Relaxed structures: Y2NiGe3

In Y2NiGe3, one Ni atom in 4 was replaced by Fe, Zn or Pt. All runs used one cell of 24 atoms, in which the atoms and the lattice relaxed.

Y2NiGe3 (P6/mmm), relaxed in HSE06:
{"group": "P6/mmm", "cell": {"a": 8.157, "c": 4.069}, "sites": [["Ge", "6m", 0.1733, 0.3465, 0.5], ["Ni", "2d", "1/3", "2/3", 0.5], ["Y", "1a", 0, 0, 0], ["Y", "3f", 0, 0.5, 0]]}

Fe substituting for Ni in Y2NiGe3 (P6/mmm), 1 in 4, spin-polarized, relaxed in r2SCAN:
{"group": "P-6m2", "cell": {"a": 8.183, "c": 8.162}, "sites": [["Fe", "1f", "2/3", "1/3", 0.5], ["Ge", "3j", 0.1732, 0.3464, 0], ["Ge", "3j", 0.3462, 0.1731, 0], ["Ge", "3k", 0.1734, 0.3468, 0.5], ["Ge", "3k", 0.3446, 0.1723, 0.5], ["Ni", "1c", "1/3", "2/3", 0], ["Ni", "1d", "1/3", "2/3", 0.5], ["Ni", "1e", "2/3", "1/3", 0], ["Y", "2g", 0, 0, 0.2505], ["Y", "6n", 0.0007, 0.5003, 0.2513]]}

Fe substituting for Ni in Y2NiGe3 (P6/mmm), 1 in 4, spin-polarized, relaxed in PBEsol:
{"group": "P-6m2", "cell": {"a": 8.151, "c": 7.969}, "sites": [["Fe", "1a", 0, 0, 0], ["Ge", "3j", 0.1597, 0.3195, 0], ["Ge", "3j", 0.5061, 0.0122, 0], ["Ge", "3k", 0.1608, 0.3216, 0.5], ["Ge", "3k", 0.5066, 0.0132, 0.5], ["Ni", "1b", 0, 0, 0.5], ["Ni", "1e", "2/3", "1/3", 0], ["Ni", "1f", "2/3", "1/3", 0.5], ["Y", "2h", "1/3", "2/3", 0.25], ["Y", "6n", 0.3302, 0.1651, 0.2474]]}

Fe substituting for Ni in Y2NiGe3 (P6/mmm), 1 in 4, spin-polarized, relaxed in HSE06:
{"group": "P-6m2", "cell": {"a": 8.196, "c": 8.13}, "sites": [["Fe", "1b", 0, 0, 0.5], ["Ge", "3j", 0.1602, 0.3203, 0], ["Ge", "3j", 0.5065, 0.0129, 0], ["Ge", "3k", 0.1621, 0.3241, 0.5], ["Ge", "3k", 0.507, 0.014, 0.5], ["Ni", "1a", 0, 0, 0], ["Ni", "1e", "2/3", "1/3", 0], ["Ni", "1f", "2/3", "1/3", 0.5], ["Y", "2h", "1/3", "2/3", 0.2506], ["Y", "6n", 0.3348, 0.1674, 0.2508]]}

Zn substituting for Ni in Y2NiGe3 (P6/mmm), 1 in 4, relaxed in r2SCAN:
{"group": "P-6m2", "cell": {"a": 8.181, "c": 8.19}, "sites": [["Ge", "3j", 0.1759, 0.3518, 0], ["Ge", "3j", 0.3338, 0.1669, 0], ["Ge", "3k", 0.1732, 0.3464, 0.5], ["Ge", "3k", 0.347, 0.1735, 0.5], ["Ni", "1c", "1/3", "2/3", 0], ["Ni", "1d", "1/3", "2/3", 0.5], ["Ni", "1f", "2/3", "1/3", 0.5], ["Y", "2g", 0, 0, 0.2522], ["Y", "6n", 0.003, 0.5015, 0.2532], ["Zn", "1e", "2/3", "1/3", 0]]}

Zn substituting for Ni in Y2NiGe3 (P6/mmm), 1 in 4, relaxed in PBEsol:
{"group": "P-6m2", "cell": {"a": 8.158, "c": 8.018}, "sites": [["Ge", "3j", 0.1731, 0.3462, 0], ["Ge", "3j", 0.347, 0.1735, 0], ["Ge", "3k", 0.1757, 0.3514, 0.5], ["Ge", "3k", 0.3343, 0.1672, 0.5], ["Ni", "1c", "1/3", "2/3", 0], ["Ni", "1d", "1/3", "2/3", 0.5], ["Ni", "1e", "2/3", "1/3", 0], ["Y", "2g", 0, 0, 0.248], ["Y", "6n", 0.0032, 0.5016, 0.2473], ["Zn", "1f", "2/3", "1/3", 0.5]]}

Zn substituting for Ni in Y2NiGe3 (P6/mmm), 1 in 4, relaxed in HSE06:
{"group": "P-6m2", "cell": {"a": 8.191, "c": 8.16}, "sites": [["Ge", "3j", 0.1598, 0.3196, 0], ["Ge", "3j", 0.5065, 0.013, 0], ["Ge", "3k", 0.167, 0.3341, 0.5], ["Ge", "3k", 0.5096, 0.0191, 0.5], ["Ni", "1a", 0, 0, 0], ["Ni", "1e", "2/3", "1/3", 0], ["Ni", "1f", "2/3", "1/3", 0.5], ["Y", "2h", "1/3", "2/3", 0.2471], ["Y", "6n", 0.3355, 0.1677, 0.2466], ["Zn", "1b", 0, 0, 0.5]]}

Pt substituting for Ni in Y2NiGe3 (P6/mmm), 1 in 4, relaxed in r2SCAN:
{"group": "P-6m2", "cell": {"a": 8.208, "c": 8.172}, "sites": [["Ge", "3j", 0.1735, 0.3469, 0], ["Ge", "3j", 0.3471, 0.1736, 0], ["Ge", "3k", 0.1751, 0.3503, 0.5], ["Ge", "3k", 0.3298, 0.1649, 0.5], ["Ni", "1c", "1/3", "2/3", 0], ["Ni", "1d", "1/3", "2/3", 0.5], ["Ni", "1e", "2/3", "1/3", 0], ["Pt", "1f", "2/3", "1/3", 0.5], ["Y", "2g", 0, 0, 0.247], ["Y", "6n", 0.5002, 0.0004, 0.2492]]}

Pt substituting for Ni in Y2NiGe3 (P6/mmm), 1 in 4, relaxed in PBEsol:
{"group": "P-6m2", "cell": {"a": 8.183, "c": 8.01}, "sites": [["Ge", "3j", 0.1733, 0.3466, 0], ["Ge", "3j", 0.347, 0.1735, 0], ["Ge", "3k", 0.1753, 0.3505, 0.5], ["Ge", "3k", 0.3294, 0.1647, 0.5], ["Ni", "1c", "1/3", "2/3", 0], ["Ni", "1d", "1/3", "2/3", 0.5], ["Ni", "1e", "2/3", "1/3", 0], ["Pt", "1f", "2/3", "1/3", 0.5], ["Y", "2g", 0, 0, 0.2471], ["Y", "6n", 0.5001, 0.0001, 0.2492]]}

Pt substituting for Ni in Y2NiGe3 (P6/mmm), 1 in 4, relaxed in HSE06:
{"group": "P-6m2", "cell": {"a": 8.212, "c": 8.145}, "sites": [["Ge", "3j", 0.16, 0.32, 0], ["Ge", "3j", 0.5068, 0.0135, 0], ["Ge", "3k", 0.1683, 0.3366, 0.5], ["Ge", "3k", 0.5084, 0.0168, 0.5], ["Ni", "1a", 0, 0, 0], ["Ni", "1e", "2/3", "1/3", 0], ["Ni", "1f", "2/3", "1/3", 0.5], ["Pt", "1b", 0, 0, 0.5], ["Y", "2h", "1/3", "2/3", 0.2467], ["Y", "6n", 0.3322, 0.1661, 0.2492]]}
